Relaxed point defects in Dy2O3 (C2/m)

Each is one defect in a periodic cell, named by the atoms that it adds and removes. Nearby atoms may have rearranged, and its site needn't be the most stable one. Unless it was free, the lattice is the bulk crystal's, which may come from another functional.

Dy in place of one O atom (Dy31O44, charge +4, atomic moments summing to 0.6 μB), loosely relaxed in r2SCAN:
75
Lattice="-5.4484 1.7426 -8.4656 1.5074 -6.9705 -8.4623 -6.9558 -8.7131 -0.0033" pbc="T T T"
Dy -8.35 -10.428 -15.775
Dy -4.803 -6.989 -15.226
O -9.599 -11.985 -14.568
O -4.71 -8.783 -14.026
O -4.669 -5.182 -14.019
O -7.005 -10.48 -13.948
O -6.94 -6.971 -13.92
Dy -9.819 -10.421 -12.786
Dy -6.471 -8.732 -12.66
Dy -2.748 -5.219 -12.712
Dy -6.597 -12.235 -12.627
Dy -6.507 -5.208 -12.646
O -8.898 -12.15 -11.715
O -9.04 -8.701 -11.619
O -2.056 -6.969 -11.547
O -4.545 -8.677 -11.422
O -4.561 -5.222 -11.389
O -4.543 -1.754 -11.352
O -6.858 -3.46 -10.957
O -6.813 -13.931 -10.853
O -6.799 -10.429 -10.881
O -6.829 -6.999 -10.823
Dy -4.631 -10.421 -10.146
Dy -4.67 -6.973 -10.094
Dy -4.822 -3.524 -10.071
Dy -11.583 -8.718 -10.034
Dy -7.833 -8.75 -9.762
Dy -7.869 -5.192 -9.728
Dy -7.891 -12.162 -9.638
Dy -0.984 -6.96 -9.548
O -9.874 -5.234 -8.761
O -3.016 -3.602 -8.822
O -2.995 -10.435 -8.7
O -5.512 -8.706 -8.554
O -9.821 -8.551 -8.624
O -3.01 -6.991 -8.646
O -5.466 -15.621 -8.465
O -5.521 -12.153 -8.539
O -5.637 -5.297 -8.539
O -5.367 -1.753 -8.496
O -0.915 -8.731 -8.26
O -0.957 -5.2 -8.257
O -7.895 -3.456 -8.324
O -8.009 -10.414 -8.073
Dy -3.449 -2.014 -7.476
Dy -10.556 -6.736 -7.371
Dy -2.867 -8.737 -7.26
Dy -2.912 -5.255 -7.28
Dy -5.955 -10.481 -7.065
Dy -5.912 -6.958 -7.012
Dy -6.389 -3.609 -6.782
Dy 0.548 -5.102 -6.718
Dy -8.628 -8.738 -6.608
O -4.056 -0.033 -6.159
O -4.116 -3.632 -6.12
O -3.974 -10.391 -6.006
O -3.989 -7.038 -6.017
O -6.584 -8.707 -5.694
O -6.345 -5.411 -5.566
O -6.358 -11.991 -5.532
O -1.549 -5.189 -5.464
O -9.007 -7.053 -5.247
O -2.035 -1.632 -5.182
Dy -4.332 -8.71 -4.284
Dy -4.358 -5.246 -4.318
Dy -4.266 -1.719 -4.328
Dy -1.103 -3.423 -4.138
Dy -8.027 -8.696 -3.778
O -3.435 -6.979 -3.275
O -3.632 -3.488 -3.166
O -6.006 -8.661 -2.874
O -6.067 -5.235 -2.946
O -1.279 -1.721 -2.379
Dy -6.273 -6.868 -1.53
Dy -2.477 -3.466 -1.218

Dy in place of one O atom (Dy31O44, charge -2, atomic moments summing to 1.2 μB), loosely relaxed in r2SCAN:
75
Lattice="-5.4484 1.7426 -8.4656 1.5074 -6.9705 -8.4623 -6.9558 -8.7131 -0.0033" pbc="T T T"
Dy -8.378 -10.427 -15.678
Dy -4.674 -7.02 -15.347
O -9.533 -12.08 -14.59
O -4.916 -5.188 -14.197
O -4.836 -8.703 -13.979
O -7.064 -10.459 -13.879
O -7.433 -6.961 -13.739
Dy -2.765 -5.214 -13.168
Dy -9.949 -10.656 -12.699
Dy -6.551 -12.198 -12.567
Dy -6.539 -8.685 -12.6
Dy -6.439 -5.225 -12.644
O -8.676 -12.239 -11.722
O -1.733 -6.883 -11.683
O -9.135 -8.832 -11.605
O -4.689 -1.703 -11.358
O -4.59 -8.746 -11.326
O -6.965 -6.973 -10.937
O -6.976 -3.51 -10.94
O -6.651 -13.935 -10.849
O -6.791 -10.378 -10.836
Dy -2.806 -5.204 -10.484
Dy -11.652 -8.741 -10.058
Dy -4.673 -10.417 -10.016
Dy -5.01 -7.032 -9.927
Dy -5.026 -3.423 -9.928
Dy -7.989 -8.745 -9.682
Dy -7.969 -5.224 -9.687
Dy -7.667 -12.105 -9.565
Dy -0.709 -7.034 -9.56
O -2.988 -6.963 -8.876
O -2.991 -3.474 -8.888
O -2.978 -10.469 -8.668
O -9.945 -8.71 -8.729
O -9.939 -5.198 -8.666
O -5.546 -12.161 -8.509
O -5.374 -8.783 -8.333
O -7.904 -6.995 -8.289
O -5.537 -5.245 -8.258
O -7.895 -3.478 -8.277
O -5.43 -1.704 -8.349
O -7.935 -10.413 -8.173
O -0.99 -8.737 -8.177
O -1.019 -5.211 -8.241
Dy -9.925 -6.984 -7.353
Dy -3.052 -8.665 -7.325
Dy -3.096 -5.229 -7.301
Dy -3.066 -1.791 -7.309
Dy 0.789 -5.18 -6.97
Dy -6.169 -10.443 -6.859
Dy -6.257 -6.967 -6.823
Dy -6.278 -3.522 -6.796
O -4.116 -6.984 -6.092
O -4.121 -3.491 -6.096
O -4.07 -0.054 -6.148
O -4.079 -10.524 -6.035
O -6.452 -12.214 -5.596
O -6.311 -8.754 -5.523
O -6.283 -5.272 -5.467
O -8.714 -6.961 -5.422
O -2.026 -5.252 -5.272
O -1.953 -1.738 -5.276
Dy -4.297 -8.787 -4.338
Dy -4.301 -5.193 -4.327
Dy -4.38 -1.556 -4.264
Dy -1.2 -3.499 -4.156
Dy -8.095 -8.714 -4.136
O -3.622 -3.414 -3.144
O -3.895 -6.994 -3.023
O -6.071 -8.793 -2.933
O -6.052 -5.142 -2.892
O -1.37 -1.795 -2.344
Dy -6.036 -6.976 -1.734
Dy -2.529 -3.464 -1.19
O -0.031 -0.008 -0.054

One interstitial O atom (Dy60O91, charge -2), relaxed in r2SCAN:
151
Lattice="-5.4484 8.7131 -8.4656 -5.4484 -8.7131 -8.4656 -13.9116 0 -0.0066" pbc="T T T"
O -20.347 -0.008 -16.68
Dy -22.396 0.006 -15.804
Dy -18.58 -0.016 -15.375
Dy -11.739 1.717 -15.23
O -9.497 -1.751 -14.562
O -16.487 0.023 -14.526
O -9.589 1.733 -14.529
O -18.777 1.727 -14.051
O -18.768 -1.739 -14.031
O -11.806 -0.085 -14.01
O -14.134 1.721 -13.836
O -14.406 -1.746 -13.694
O -21.314 0.024 -13.742
Dy -9.76 -3.47 -12.818
Dy -16.685 -1.745 -12.791
Dy -9.759 -0.023 -12.814
Dy -16.746 1.76 -12.785
Dy -9.729 3.508 -12.794
Dy -13.538 -3.47 -12.582
Dy -20.53 -1.746 -12.613
Dy -13.539 -0.023 -12.579
Dy -20.47 1.76 -12.619
Dy -13.573 3.511 -12.603
O -8.895 -1.749 -11.701
O -15.82 3.474 -11.731
O -9.143 -5.214 -11.574
O -15.923 -3.515 -11.648
O -15.919 0.023 -11.65
O -9.164 1.721 -11.56
O -9 5.257 -11.612
O -18.442 -5.226 -11.354
O -11.492 -3.413 -11.384
O -18.448 -1.748 -11.378
O -11.494 -0.084 -11.378
O -18.441 1.726 -11.357
O -11.509 3.519 -11.391
O -18.383 4.925 -11.291
O -13.718 -5.22 -10.867
O -20.721 -3.513 -10.876
O -20.723 0.019 -10.874
O -13.714 1.725 -10.864
O -20.775 3.433 -10.861
O -13.757 5.253 -10.855
O -13.804 -1.748 -10.835
Dy -11.571 -5.21 -10.158
Dy -11.563 1.719 -10.163
Dy -11.645 5.228 -10.053
Dy -18.623 -3.477 -10.04
Dy -18.623 -0.021 -10.038
Dy -18.735 -6.892 -9.878
Dy -11.758 -1.748 -9.93
Dy -18.735 3.393 -9.886
Dy -14.866 -6.984 -9.662
Dy -14.865 3.49 -9.665
Dy -7.928 -5.217 -9.637
Dy -14.823 -3.499 -9.6
Dy -7.9 -1.747 -9.635
Dy -14.817 0.004 -9.595
Dy -7.932 1.722 -9.635
Dy -7.878 5.229 -9.635
Dy -14.872 6.967 -9.636
O -16.935 6.968 -8.767
O -16.88 -6.945 -8.722
O -9.942 -5.247 -8.702
O -16.868 -3.484 -8.719
O -9.929 -1.746 -8.744
O -16.866 -0.008 -8.719
O -9.947 1.753 -8.696
O -16.881 3.451 -8.728
O -9.906 5.234 -8.714
O -12.383 -7.057 -8.509
O -12.385 -3.579 -8.54
O -5.479 -1.746 -8.493
O -12.398 0.068 -8.521
O -12.383 3.567 -8.503
O -5.462 -8.63 -8.386
O -5.471 -5.146 -8.427
O -5.469 1.653 -8.429
O -5.459 5.15 -8.412
O -12.377 6.965 -8.441
O -7.907 -6.961 -8.234
O -14.885 -5.261 -8.216
O -7.946 -3.481 -8.219
O -14.829 -1.748 -8.17
O -7.947 -0.014 -8.216
O -14.884 1.769 -8.213
O -7.907 3.467 -8.234
O -14.898 5.227 -8.221
O -7.924 6.967 -8.186
Dy -9.92 -6.989 -7.296
Dy -16.902 -5.222 -7.275
Dy -9.973 -3.484 -7.302
Dy -16.891 -1.746 -7.301
Dy -9.974 -0.009 -7.295
Dy -16.901 1.73 -7.276
Dy -9.923 3.498 -7.295
Dy -16.946 5.215 -7.343
Dy -9.95 6.966 -7.294
Dy -13.033 -5.316 -7.055
Dy -13.03 1.828 -7.052
Dy -6.094 6.969 -7.001
Dy -6.208 -3.486 -6.877
Dy -6.208 -0.007 -6.878
Dy -13.144 5.242 -6.898
Dy -6.29 3.502 -6.769
Dy -13.302 -1.734 -6.549
O -10.994 -5.275 -6.078
O -4.095 -3.456 -6.079
O -11.099 -1.747 -6.143
O -4.096 -0.033 -6.078
O -10.99 1.787 -6.077
O -4.139 3.493 -6.071
O -11.044 5.204 -6.061
O -13.39 -3.77 -5.671
O -13.381 0.295 -5.648
O -13.326 3.494 -5.582
O -6.36 5.302 -5.551
O -6.343 -5.19 -5.535
O -6.359 -1.746 -5.545
O -6.346 1.702 -5.541
O -8.692 3.501 -5.369
O -8.851 -3.457 -5.323
O -15.757 -1.741 -5.342
O -8.851 -0.035 -5.318
O -15.842 5.199 -5.291
O -15.943 -5.237 -5.209
O -15.945 1.743 -5.209
Dy -11.401 -3.454 -4.359
Dy -4.31 -1.746 -4.339
Dy -11.401 -0.039 -4.345
Dy -4.279 1.712 -4.332
Dy -11.299 3.46 -4.319
O -13.156 -1.746 -4.237
Dy -15.025 3.46 -4.153
Dy -14.916 -3.454 -4.126
Dy -8.095 -1.747 -4.128
Dy -14.912 -0.038 -4.113
Dy -8.126 1.714 -4.137
O -10.373 1.745 -3.263
O -10.562 -1.751 -3.126
O -3.57 -0.035 -3.136
O -6.047 -1.748 -2.923
O -6.062 1.705 -2.932
O -12.925 0.278 -2.799
O -8.307 -0.035 -2.386
O -15.323 1.774 -2.396
O -15.217 -1.743 -2.329
Dy -13.011 -1.759 -1.924
Dy -6.189 -0.004 -1.597
Dy -2.435 -0.01 -1.166
O -4.461 -0.013 -0.245
